Trigonal ZnSnTeO6 from first principles

ZnSnTeO6 was built from CdGeTeO6 (P312; itself a constructed crystal) by replacing Ge by Sn, then replacing Cd by Zn.

The geometry is from r2SCAN (our DFT code, 500 eV cutoff) under symmetry constraints. Single-point runs followed with the hybrid HSE06 (VASP) and PBEsol+D3(BJ)+U (VASP; U = 7.5 eV on Zn d). Values from PBEsol (our DFT code) follow a separate relaxation.

Computing times, on virtual CPUs of a shared AMD EPYC server
Method | k-points | One run
r2SCAN (our DFT code) | 5×5×5 | 26 s on 1 CPU
PBEsol (our DFT code) | 5×5×5 | 18 s on 1 CPU
PBEsol+D3(BJ)+U (VASP) | 5×5×5 | not given
r2SCAN (our DFT code, second run) | 5×5×5 | 14 s on 1 CPU
SCAN+rVV10 (VASP) | 5×5×5 | not given
HSE06 (VASP) | 3×3×3 | not given
DD-r2SCANH (our DFT code) | 3×3×3 | 50 s on 1 CPU
RPA@r2SCAN (VASP) | n/a | not given
HSE06+BSE (VASP) | 8×8×8 | not given
One run is the wall time to compute the 9-atom cell from scratch, at fixed geometry with those k-points, plus any analysis of its bands, orbitals and charges, which differs between methods. One run of DD-r2SCANH (our DFT code) leaves out the run for its permittivity. The time of a method with +BSE in its name includes its semilocal bands and screening, but not the run whose gap it borrows. The RPA's time for a cell covers about twenty starts of its program, on the primitive cell and several k-meshes, which count as one run.

Spin-orbit coupling is left out of the properties listed below, though the crystal holds Te.

data_ZnSnTeO6
_symmetry_space_group_name_H-M 'P312'
_symmetry_Int_Tables_number 149
_cell_length_a 5.204
_cell_length_b 5.204
_cell_length_c 4.489
_cell_angle_alpha 90
_cell_angle_beta 90
_cell_angle_gamma 120
loop_
_atom_site_label
_atom_site_fract_x
_atom_site_fract_y
_atom_site_fract_z
O1 0.6584 0.0178 0.2631
Sn1 0.3333 0.6667 0.5
Zn1 0 0 0
Te1 0.6667 0.3333 0.5

Zn has 6 O at 2.17 Å; Sn has 6 O at 2.06 Å; Te has 6 O at 1.94 Å.

Property | r2SCAN | HSE06 | PBEsol | PBEsol+D3(BJ)+U
Band gap (eV) | 2.09 | 3.24 | 1.24 | 1.42
Formation energy (eV/atom) | −1.397 | n/a | −1.297 | n/a
Volume per atom (Å³) | 11.69 | n/a | 11.73 | n/a
Mean static permittivity | 13.6 | n/a | 15.0 | n/a
Bulk modulus (GPa) | n/a | n/a | 132 | n/a
Harmonic-mean electron mass (m_e) | 0.257 | n/a | 0.220 | 0.229

In r2SCAN the gap is indirect; the valence edge is mainly O p. The hybrid DD-r2SCANH in our DFT code disagrees on the band gap, giving 4.45 eV. Excitons were added by the Bethe-Salpeter equation (HSE06+BSE, in VASP), on r2SCAN bands moved rigidly to the gap of HSE06. The equation's k-mesh and limited bands can put its refractive index 5% off, or 10% near the absorption edge. HSE06's gap is often 1 to 3 eV too narrow in a wide-gap crystal, and about 1 eV in a thin film, which puts the excitons too low by as much, and an index up to 15% too high. In HSE06+BSE, the mean refractive index at 589 nm is 2.03.

At 0 K, r2SCAN finds no imaginary vibration at the zone centre. The RPA's numerical error is about 5 meV per atom in a crystal with a clear gap and 15 in one without, or at times three times that, so it doesn't resolve smaller differences. In RPA@r2SCAN (VASP), at the r2SCAN geometry, this crystal's formation energy from the elements is −1.471 eV/atom.